Relaxed structures from a DFT study of an O vacancy near the interface of Si4O5N2 on Si(001)

They can include metastable forms and reference structures, such as a clean host or a free molecule. Learned potentials proposed many of the starting structures, and made any amorphous part.

A periodic cell (H12N44O107Si308), relaxed in HSE06:
471
Lattice="11.5491 11.5491 0 -11.5491 11.5491 0 -0.5436 -0.5228 28.8671" pbc="T T T"
O -0.655 18.839 0.139
O -0.633 7.258 0.155
O -11.144 11.329 0.327
O -8.249 11.294 0.345
O 0.389 11.344 0.329
O 3.302 11.309 0.349
Si -1.252 11.404 0.524
Si 10.311 11.371 0.478
Si -2.252 3.811 0.566
O 5.148 6.021 0.617
Si -6.608 11.234 0.628
Si 4.944 11.241 0.636
Si -2.257 15.358 0.573
O 5.125 17.574 0.601
Si 2.19 3.549 0.657
Si -6.998 7.536 0.662
Si 4.566 7.527 0.688
Si 2.194 15.096 0.671
Si -6.375 14.829 0.824
Si 5.176 14.831 0.83
Si -2.071 7.427 0.997
Si 2.268 7.57 1.047
Si -2.084 18.977 1.001
Si -9.7 11.333 1.145
Si 1.843 11.34 1.14
Si 2.258 19.125 1.053
O -5.992 8.071 1.826
Si -1.988 13.321 1.834
Si 9.564 13.304 1.796
O 5.549 8.064 1.869
Si 1.793 5.507 2.043
Si -1.991 9.557 1.972
Si 9.555 9.557 1.966
Si 5.459 16.785 2.039
Si 1.79 17.058 2.046
Si -6.069 13 2.131
Si 5.48 13.003 2.14
Si -6.085 16.772 2.053
Si -2.168 5.495 2.224
Si -9.706 13.366 2.24
Si -2.167 17.044 2.225
Si -6.012 9.653 2.291
Si 5.534 9.656 2.304
Si 1.844 13.365 2.251
Si 1.815 9.413 2.398
Si 1.816 20.962 2.411
Si -3.972 13.258 3.269
Si 7.586 13.256 3.257
Si -0.198 1.842 3.406
Si -0.151 5.544 3.436
Si -4.159 5.593 3.413
Si -3.931 9.637 3.394
Si 7.619 9.641 3.396
Si -0.192 13.399 3.425
Si -4.155 17.139 3.421
Si -0.151 17.093 3.44
Si 3.646 5.549 3.522
Si -0.211 9.444 3.529
Si 3.648 17.102 3.518
Si -0.216 20.992 3.529
Si -7.848 13.264 3.637
Si 3.702 13.263 3.645
Si -7.852 9.556 3.752
Si 3.688 9.56 3.753
Si -4.05 7.597 4.707
Si 7.5 7.598 4.708
Si -4.052 15.187 4.742
Si 7.498 15.187 4.731
Si -0.194 7.485 4.821
Si -0.186 11.439 4.793
Si 11.36 11.44 4.789
Si -3.968 11.472 4.822
Si 7.583 11.476 4.82
Si -0.196 19.035 4.821
Si -0.176 3.686 4.86
Si 3.697 7.506 4.883
Si -7.849 15.224 4.925
Si -0.172 15.241 4.873
Si 3.702 15.227 4.925
Si 3.7 19.053 4.885
Si -7.904 11.441 5.059
Si 3.642 11.44 5.065
Si -2.143 7.525 6.14
Si -2.144 19.074 6.142
Si -2.137 3.693 6.164
Si 1.743 3.673 6.238
Si -5.906 7.549 6.19
Si 1.735 7.527 6.192
Si 5.642 7.55 6.188
Si -5.889 11.421 6.228
Si -2.074 11.438 6.196
Si 5.661 11.421 6.226
Si 9.475 11.44 6.196
Si -5.904 15.215 6.222
Si -2.137 15.242 6.17
Si 1.748 15.227 6.244
Si 5.648 15.214 6.218
Si 1.735 19.077 6.191
Si -9.882 11.429 6.255
Si 1.667 11.43 6.261
Si -2.129 5.623 7.542
Si -2.104 9.474 7.512
Si 1.71 9.47 7.539
Si 9.445 9.475 7.512
Si -2.13 17.173 7.545
Si 1.71 21.02 7.537
Si 1.723 1.774 7.615
Si -5.898 5.621 7.555
Si 1.745 5.621 7.579
Si -5.929 9.477 7.555
Si 5.621 9.477 7.555
Si -5.921 13.311 7.599
Si -2.096 13.336 7.576
Si 1.725 13.326 7.619
Si 5.628 13.311 7.597
Si 9.452 13.338 7.574
Si -5.9 17.172 7.556
Si 1.747 17.174 7.582
Si -0.194 5.632 8.926
Si 3.698 5.632 8.916
Si -7.898 9.497 8.871
Si -4.008 9.489 8.912
Si -0.191 9.486 8.904
Si 3.651 9.496 8.871
Si 7.541 9.49 8.912
Si -7.869 13.301 8.922
Si -4.012 13.307 8.948
Si 3.682 13.301 8.923
Si 7.537 13.307 8.947
Si -0.194 17.182 8.927
Si 3.701 17.181 8.916
Si -0.191 21.036 8.903
Si -0.186 1.78 8.959
Si -4.013 5.629 8.95
Si -0.185 13.329 8.961
Si -4.015 17.18 8.951
Si -0.174 -0.16 10.312
Si -4.025 3.683 10.276
Si -0.171 3.698 10.293
Si -7.887 7.598 10.253
Si -4.015 7.583 10.281
Si -0.172 7.589 10.272
Si 3.661 7.598 10.253
Si 7.534 7.584 10.282
Si -7.887 11.383 10.286
Si -4.022 11.39 10.323
Si -0.172 11.389 10.313
Si 3.663 11.381 10.286
Si 7.526 11.39 10.323
Si -7.862 15.227 10.259
Si -4.024 15.233 10.276
Si -0.171 15.248 10.294
Si 3.687 15.227 10.26
Si -0.173 19.139 10.272
Si -2.109 3.651 11.613
Si 1.774 3.666 11.633
Si -2.084 7.614 11.627
Si -5.965 7.666 11.607
Si 5.584 7.667 11.607
Si -5.948 15.239 11.624
Si -2.108 15.201 11.614
Si 1.774 15.214 11.634
Si 5.6 15.239 11.625
Si -2.084 19.163 11.628
Si 1.749 7.566 11.653
Si -9.785 11.384 11.685
Si -5.98 11.396 11.663
Si -2.09 11.401 11.684
Si 1.766 11.384 11.687
Si 5.568 11.393 11.665
Si 9.458 11.399 11.683
Si 1.749 19.114 11.651
Si -2.062 5.621 12.836
Si -6.01 5.7 12.84
Si 5.542 5.7 12.839
Si -2.061 17.171 12.838
Si 1.761 5.596 12.96
Si -5.978 13.319 13.014
Si 5.565 13.317 13.015
Si 1.76 17.144 12.96
Si -2.103 1.77 13.051
Si 1.749 1.764 13.055
Si -9.745 9.467 13.077
Si -5.93 9.531 13.109
Si -2.098 9.502 13.075
Si 1.805 9.468 13.08
Si 5.619 9.529 13.114
Si 9.449 9.501 13.076
Si -2.1 13.32 13.053
Si 1.75 13.313 13.057
Si -4.03 5.785 14.027
Si -4.03 17.333 14.028
Si -0.209 5.451 14.244
Si -0.207 16.999 14.247
Si 3.703 5.684 14.302
Si 3.699 17.23 14.304
Si -0.182 1.722 14.434
Si -0.149 9.431 14.399
Si -4.06 13.293 14.378
Si -0.18 13.271 14.438
Si 7.482 13.289 14.374
Si -7.87 13.375 14.428
Si 3.675 13.375 14.435
Si -0.15 20.974 14.396
Si -7.833 9.468 14.521
Si 3.715 9.469 14.528
Si -3.991 9.638 14.512
Si 7.558 9.633 14.518
Si -4.219 3.876 15.277
Si -4.208 15.429 15.286
Si -0.121 7.373 15.527
Si -0.121 18.92 15.53
Si -4.014 7.554 15.574
Si -4.011 19.095 15.581
Si 3.613 3.822 15.737
Si 3.607 15.371 15.747
Si -0.265 3.628 15.828
Si -11.735 11.324 15.798
Si -0.183 11.328 15.807
Si -7.811 11.464 15.806
Si 3.73 11.464 15.815
Si -0.26 15.177 15.832
Si -7.804 7.48 15.863
Si 3.749 7.479 15.869
Si -3.926 11.555 16.052
Si 7.613 11.556 16.052
Si -2.484 3.876 16.743
Si -2.064 7.091 16.767
Si -2.473 15.425 16.756
Si -5.924 16.006 16.789
Si 5.622 16.012 16.787
Si -2.06 18.628 16.777
Si -5.757 6.812 16.941
Si 1.697 6.891 16.918
Si 1.698 18.436 16.918
Si 5.796 6.805 16.95
Si -9.801 11.763 17
Si 1.744 11.764 17.02
H -9.824 13.262 16.981
H 1.725 13.264 17.004
Si 1.705 4.387 17.053
Si 1.701 15.938 17.069
Si -5.97 11.535 17.306
Si 5.569 11.539 17.316
N -2.259 5.441 17.413
N -2.236 16.982 17.443
Si -1.87 11.527 17.474
Si 9.673 11.529 17.458
O -3.259 2.773 17.763
O -3.249 14.314 17.764
O 1.392 7.855 18.22
O -6.176 10.143 18.206
O 5.354 10.148 18.217
O 1.399 19.391 18.227
O -5.504 15.514 18.334
O 6.038 15.523 18.333
N -1.8 7.652 18.405
O -2.088 10.249 18.448
O 9.447 10.257 18.44
N -5.904 12.918 18.422
N 5.633 12.926 18.427
N -1.801 19.207 18.404
O -1.305 1.133 18.512
O 1.99 3.732 18.54
O -5.245 6.999 18.494
O 6.317 6.98 18.502
O -1.305 12.672 18.539
Si -4.647 14.161 18.596
Si 6.893 14.168 18.598
O 1.965 15.303 18.569
Si -1.857 6.028 18.946
Si -1.846 17.591 18.975
Si -9.698 11.53 19.333
Si -2.167 8.958 19.415
Si 1.839 11.534 19.359
Si -2.183 20.514 19.404
O -0.423 5.476 19.459
Si -7.11 9.977 19.546
O -0.424 17.061 19.533
O -8.116 8.703 19.551
O 3.416 8.7 19.563
Si 4.419 9.978 19.557
N -7.985 11.477 19.597
N 3.552 11.483 19.614
Si 1.811 8.399 19.676
Si 1.831 19.954 19.671
Si -7.009 12.899 19.787
Si 4.526 12.909 19.795
N 1.044 1.513 19.927
Si -4.407 7.089 19.883
Si -4.404 18.635 19.897
Si -0.679 1.339 20.013
Si 1.921 3.063 20.019
N -3.749 8.693 20.025
N 7.789 8.697 20.024
N -10.354 10.019 20.012
N 1.189 10.016 20.039
Si -0.682 12.884 20.042
N 1.04 13.073 19.954
N -3.066 5.946 20.128
O -4.144 13.873 20.096
O 7.399 13.881 20.097
Si 1.906 14.637 20.052
N -3.047 17.521 20.163
N -8.076 14.086 20.574
N 3.467 14.106 20.587
O 1.355 7.129 20.67
O -1.168 9.045 20.741
O 1.394 18.71 20.693
O -1.175 20.598 20.724
Si 0.443 5.731 20.81
O -6.132 9.746 20.81
O 5.399 9.739 20.818
O 7.545 11.269 20.829
O -1.402 2.498 20.892
H -5.411 6.862 20.925
H 6.132 6.862 20.931
O -3.983 11.271 20.879
O -0.927 11.556 20.918
O 10.615 11.556 20.878
O -1.406 14.051 20.906
Si 0.456 17.339 20.873
O 1.323 4.324 20.957
O 1.309 15.901 21.001
Si -4.534 9.763 21.092
Si 6.999 9.768 21.081
Si -0.096 21.758 21.131
Si -0.092 10.204 21.174
Si -4.505 12.768 21.247
Si 7.037 12.761 21.232
N -6.186 12.737 21.337
N 5.357 12.745 21.338
Si -2.531 5.657 21.731
Si -2.488 17.282 21.774
N -0.798 5.896 22.026
H -8.651 12.049 22.062
H 2.893 12.087 22.085
Si -7.686 13.152 22.066
Si 3.87 13.179 22.08
N -0.771 17.628 22.098
O -2.887 4.161 22.225
O -2.811 15.772 22.248
Si -2.286 2.668 22.264
Si -2.28 14.255 22.278
O 7.982 13.231 22.451
O -3.581 13.293 22.462
O -3.462 6.687 22.564
O -4.256 9.257 22.617
O 7.281 9.291 22.617
O -11.021 10.348 22.627
O -3.475 18.289 22.568
O 0.552 10.357 22.665
Si -4.338 7.802 23.324
Si 7.189 7.84 23.331
O -5.92 7.403 23.372
O 5.61 7.441 23.377
O -1.37 2.393 23.559
O -7.634 13.557 23.644
O -1.378 13.97 23.578
H 1.287 4.784 23.698
Si -0.599 6.169 23.719
O 3.957 13.581 23.657
H 1.103 16.389 23.744
Si -0.589 17.989 23.818
O -0.769 7.749 24.078
Si -10.553 10.817 24.132
Si 1.012 10.87 24.161
N 0.844 5.459 24.306
O -8.329 8.016 24.344
H -4.497 15.956 24.306
N 0.838 17.158 24.346
H -4.473 4.358 24.351
O 3.207 8.07 24.356
O -9.052 11.424 24.366
O 2.515 11.473 24.369
O -1.91 17.243 24.449
O -1.911 5.539 24.453
O 0.06 0.486 24.617
O 0.046 12.072 24.624
Si -6.843 7.474 24.699
Si 4.687 7.498 24.704
Si -1.055 1.603 24.931
N -3.742 7.735 24.929
Si -7.992 12.545 24.909
Si 3.592 12.569 24.919
N -3.755 19.304 24.934
Si -1.064 13.187 24.951
N 0.845 20.888 24.997
N 0.873 9.467 25.129
N -4.433 4.929 25.182
N -4.446 16.493 25.159
Si -0.682 20.11 25.187
Si -3.174 6.08 25.317
Si -3.201 17.655 25.327
O -1.762 21.34 25.35
O -6.932 5.994 25.383
O 4.599 6.005 25.366
Si -0.649 8.742 25.358
O -6.652 11.787 25.413
O 4.922 11.793 25.424
Si -9.367 8.441 25.534
O -1.773 9.889 25.476
Si 2.18 8.475 25.564
O -2.34 12.442 25.614
O 9.231 12.371 25.573
N -6.196 8.599 25.831
N 5.345 8.6 25.848
O -0.556 2.714 25.984
Si 1.336 5.521 25.958
Si -4.516 8.815 26.049
N -4.292 10.536 26.043
N 7.276 10.517 26.041
O -0.538 14.293 25.992
Si 1.34 17.098 25.997
Si 7.021 8.811 26.067
O -8.523 13.468 26.129
O 3.048 13.477 26.142
Si -5.806 5.12 26.182
O 1.806 7.043 26.229
Si 8.937 10.907 26.2
Si -5.823 16.67 26.163
Si -2.662 10.997 26.27
O 1.851 18.601 26.304
O 2.463 4.435 26.372
O 2.452 15.981 26.373
O -8.626 9.39 26.603
O -0.667 19.369 26.636
O -0.651 7.882 26.721
O 2.932 9.351 26.681
Si -5.642 11.448 26.654
Si 5.936 11.446 26.662
N -6.462 15.2 26.787
N 5.094 15.205 26.805
N -2.682 6.153 26.938
N -2.711 17.679 26.95
N -0.013 5.216 26.989
Si -8.157 14.81 27.002
Si 3.397 14.822 27.013
N -0.004 16.761 27.032
Si -7.144 9.098 27.162
Si 4.427 9.089 27.199
Si -0.413 3.576 27.337
O -5.095 12.828 27.303
O 6.477 12.827 27.313
O -5.251 6.01 27.434
Si -1.091 6.483 27.419
Si -0.401 15.124 27.363
O -5.272 17.55 27.421
Si -1.112 18.015 27.412
O 7.419 8.347 27.575
O -4.115 8.363 27.561
O 9.288 10.899 27.791
Si -3.921 6.782 27.949
N -6.484 10.525 27.876
N 5.087 10.526 27.89
O -2.338 11.003 27.863
Si -5.49 14.283 27.931
Si 6.064 14.278 27.94
Si -3.945 18.312 27.961
O 0.699 2.821 28.221
O -7.245 7.9 28.226
O 0.699 14.349 28.24
O -1.689 3.563 28.294
O 4.359 7.891 28.262
O -1.686 15.101 28.308
O -4.138 3.412 28.51
O -4.137 14.953 28.504
H 1.213 7.278 28.555
H 1.181 18.846 28.573
N -8.373 14.53 28.721
N 3.177 14.535 28.73
